Relaxed structures: Pm-3m CoAl(100) on Fm-3m Co(100)

4 cells of CoAl(100) on 5 of Co(100), with [001] along [01-3]; the film is strained by −1.7% and −1.7% in the plane and +1.3% along its normal. The learned potential PET-MAD placed the film on the substrate, for up to three pairs of terminations. DFT then relaxed up to 6 Å on each side of the interface, with the rest of the substrate held and the rest of the film rigid, and the same atoms of each slab alone.

The interface (20 Al and 55 Co atoms), relaxed in r2SCAN+rVV10:
75
Lattice="2.4765 4.953 0 -4.953 2.4765 0 0 0 38.4" pbc="T T F"
Co 0 0 6.611
Co -2.477 2.477 6.611
Co 0 2.477 6.611
Co -2.477 4.953 6.611
Co 0 4.953 6.611
Co -1.238 1.238 8.362
Co -3.715 3.715 8.362
Co -1.238 3.715 8.362
Co 1.238 3.715 8.362
Co -1.238 6.191 8.362
Co 0 0 10.113
Co -2.477 2.477 10.113
Co 0 2.477 10.113
Co -2.477 4.953 10.113
Co 0 4.953 10.113
Co -1.238 1.238 11.864
Co -3.715 3.715 11.864
Co -1.238 3.715 11.864
Co 1.238 3.715 11.864
Co -1.238 6.191 11.864
Co -2.475 2.478 13.637
Co -0.006 2.489 13.605
Co -2.487 4.947 13.606
Co 0.012 4.961 13.605
Co -2.469 7.419 13.606
Co -1.192 1.21 15.341
Co -3.76 3.746 15.339
Co -1.206 3.763 15.339
Co -1.265 6.147 15.341
Co 1.239 3.717 15.384
Co -2.474 2.483 16.84
Co -0.113 2.578 17.182
Co -2.575 4.843 17.175
Co 0.104 5.072 17.184
Co -2.361 7.329 17.177
Co 1.237 3.706 18.892
Co -0.005 1.229 19.008
Co -2.483 2.461 18.976
Co -1.242 4.94 19.008
Al -0.618 3.091 20.443
Al -3.106 4.328 20.443
Al 0.622 5.556 20.444
Al -1.867 6.793 20.444
Co -0.004 1.228 21.897
Co -2.48 2.465 21.897
Co 1.235 3.704 21.898
Co -1.242 4.942 21.897
Al -0.623 3.085 23.326
Al -3.099 4.323 23.326
Al 0.616 5.561 23.326
Al -1.861 6.799 23.326
Co -0.004 1.227 24.768
Co -2.48 2.465 24.768
Co 1.234 3.704 24.768
Co -1.242 4.942 24.768
Al -0.623 3.085 26.195
Al -3.099 4.323 26.195
Al 0.615 5.561 26.195
Al -1.861 6.799 26.195
Co -0.003 1.228 27.61
Co -2.479 2.466 27.61
Co 1.235 3.704 27.61
Co -1.241 4.943 27.61
Al -0.623 3.085 29.025
Al -3.1 4.323 29.025
Al 0.615 5.561 29.025
Al -1.861 6.8 29.025
Co -0.004 1.228 30.492
Co -2.48 2.467 30.492
Co 1.235 3.705 30.492
Co -1.242 4.943 30.492
Al -0.623 3.088 31.85
Al -3.099 4.326 31.85
Al 0.615 5.564 31.85
Al -1.861 6.802 31.85

The strained slab of Pm-3m CoAl(100) alone (20 Al and 20 Co atoms), relaxed in r2SCAN+rVV10:
40
Lattice="2.4765 4.953 0 -4.953 2.4765 0 0 0 25.92" pbc="T T F"
Co -0.006 1.225 6.581
Co -2.481 2.462 6.581
Co 1.233 3.7 6.581
Co -1.244 4.939 6.581
Al -0.625 3.082 7.897
Al -3.101 4.319 7.897
Al 0.614 5.558 7.896
Al -1.863 6.797 7.896
Co -0.006 1.224 9.362
Co -2.482 2.462 9.362
Co 1.233 3.701 9.362
Co -1.244 4.939 9.362
Al -0.625 3.082 10.767
Al -3.101 4.32 10.767
Al 0.614 5.558 10.767
Al -1.863 6.796 10.767
Co -0.005 1.224 12.201
Co -2.482 2.462 12.201
Co 1.233 3.701 12.201
Co -1.244 4.939 12.201
Al -0.625 3.082 13.628
Al -3.101 4.32 13.628
Al 0.614 5.558 13.628
Al -1.863 6.796 13.628
Co -0.004 1.225 15.043
Co -2.481 2.463 15.043
Co 1.234 3.701 15.043
Co -1.243 4.939 15.043
Al -0.625 3.082 16.458
Al -3.101 4.32 16.458
Al 0.614 5.558 16.458
Al -1.863 6.796 16.458
Co -0.005 1.225 17.925
Co -2.482 2.463 17.925
Co 1.233 3.702 17.925
Co -1.243 4.94 17.925
Al -0.625 3.084 19.283
Al -3.101 4.323 19.283
Al 0.614 5.561 19.283
Al -1.863 6.799 19.283

The interface (20 Al and 55 Co atoms), relaxed in r2SCAN+rVV10:
75
Lattice="2.4765 4.953 0 -4.953 2.4765 0 0 0 38.4" pbc="T T F"
Co 0 0 6.57
Co -2.477 2.477 6.57
Co 0 2.477 6.57
Co -2.477 4.953 6.57
Co 0 4.953 6.57
Co -1.238 1.238 8.321
Co -3.715 3.715 8.321
Co -1.238 3.715 8.321
Co 1.238 3.715 8.321
Co -1.238 6.191 8.321
Co 0 0 10.072
Co -2.477 2.477 10.072
Co 0 2.477 10.072
Co -2.477 4.953 10.072
Co 0 4.953 10.072
Co -1.238 1.238 11.824
Co -3.715 3.715 11.824
Co -1.238 3.715 11.824
Co 1.238 3.715 11.824
Co -1.238 6.191 11.824
Co -2.47 2.478 13.573
Co -0.008 2.475 13.573
Co -2.479 4.96 13.573
Co -0.002 4.953 13.555
Co -2.476 7.423 13.573
Co -1.254 1.197 15.293
Co -3.715 3.714 15.276
Co 1.196 3.729 15.292
Co -1.227 3.755 15.293
Co -1.2 6.178 15.294
Co -0.059 2.389 16.984
Co -2.42 2.562 16.99
Co -2.567 5.012 16.987
Co -2.394 7.374 16.987
Co -0.007 4.95 17.245
Al -0.677 0.751 19.087
Al -3.25 1.818 19.088
Al 0.731 3.131 19.092
Al -1.841 4.2 19.092
Co -0.02 4.952 20.522
Co -1.26 2.474 20.591
Co -3.737 3.713 20.6
Co -2.497 6.19 20.591
Al -0.641 0.616 22.014
Al -3.116 1.856 22.014
Al 0.596 3.094 22.013
Al -1.879 4.334 22.013
Co -1.26 2.475 23.47
Co -3.737 3.713 23.479
Co -0.022 4.951 23.459
Co -2.498 6.189 23.47
Al -0.641 0.617 24.901
Al -3.118 1.856 24.901
Al 0.597 3.094 24.901
Al -1.879 4.332 24.901
Co -1.26 2.475 26.328
Co -3.737 3.713 26.328
Co -0.022 4.951 26.328
Co -2.498 6.189 26.328
Al -0.641 0.618 27.739
Al -3.118 1.856 27.739
Al 0.597 3.094 27.739
Al -1.88 4.333 27.739
Co -1.26 2.475 29.138
Co -3.737 3.714 29.138
Co -0.022 4.952 29.138
Co -2.498 6.19 29.138
Al -0.642 0.618 30.594
Al -3.118 1.856 30.594
Al 0.597 3.095 30.594
Al -1.88 4.333 30.594
Co -1.261 2.475 31.888
Co -3.737 3.713 31.888
Co -0.022 4.952 31.888
Co -2.499 6.19 31.888

The strained slab of Pm-3m CoAl(100) alone (20 Al and 20 Co atoms), relaxed in r2SCAN+rVV10:
40
Lattice="2.4765 4.953 0 -4.953 2.4765 0 0 0 25.92" pbc="T T F"
Al -0.643 0.616 6.514
Al -3.119 1.855 6.514
Al 0.595 3.093 6.514
Al -1.881 4.331 6.514
Co -1.262 2.474 7.909
Co -3.738 3.712 7.909
Co -0.024 4.95 7.909
Co -2.5 6.188 7.909
Al -0.643 0.616 9.419
Al -3.119 1.855 9.419
Al 0.595 3.093 9.419
Al -1.881 4.331 9.419
Co -1.262 2.474 10.865
Co -3.738 3.712 10.865
Co -0.024 4.95 10.865
Co -2.5 6.188 10.865
Al -0.643 0.616 12.294
Al -3.119 1.855 12.294
Al 0.595 3.093 12.294
Al -1.881 4.331 12.294
Co -1.262 2.474 13.721
Co -3.738 3.712 13.721
Co -0.024 4.95 13.721
Co -2.5 6.188 13.721
Al -0.643 0.617 15.132
Al -3.12 1.855 15.132
Al 0.595 3.093 15.132
Al -1.881 4.332 15.132
Co -1.262 2.474 16.531
Co -3.738 3.712 16.531
Co -0.024 4.951 16.531
Co -2.5 6.189 16.531
Al -0.643 0.617 17.987
Al -3.12 1.855 17.987
Al 0.595 3.093 17.987
Al -1.882 4.332 17.987
Co -1.262 2.474 19.281
Co -3.739 3.712 19.281
Co -0.024 4.951 19.281
Co -2.501 6.189 19.281
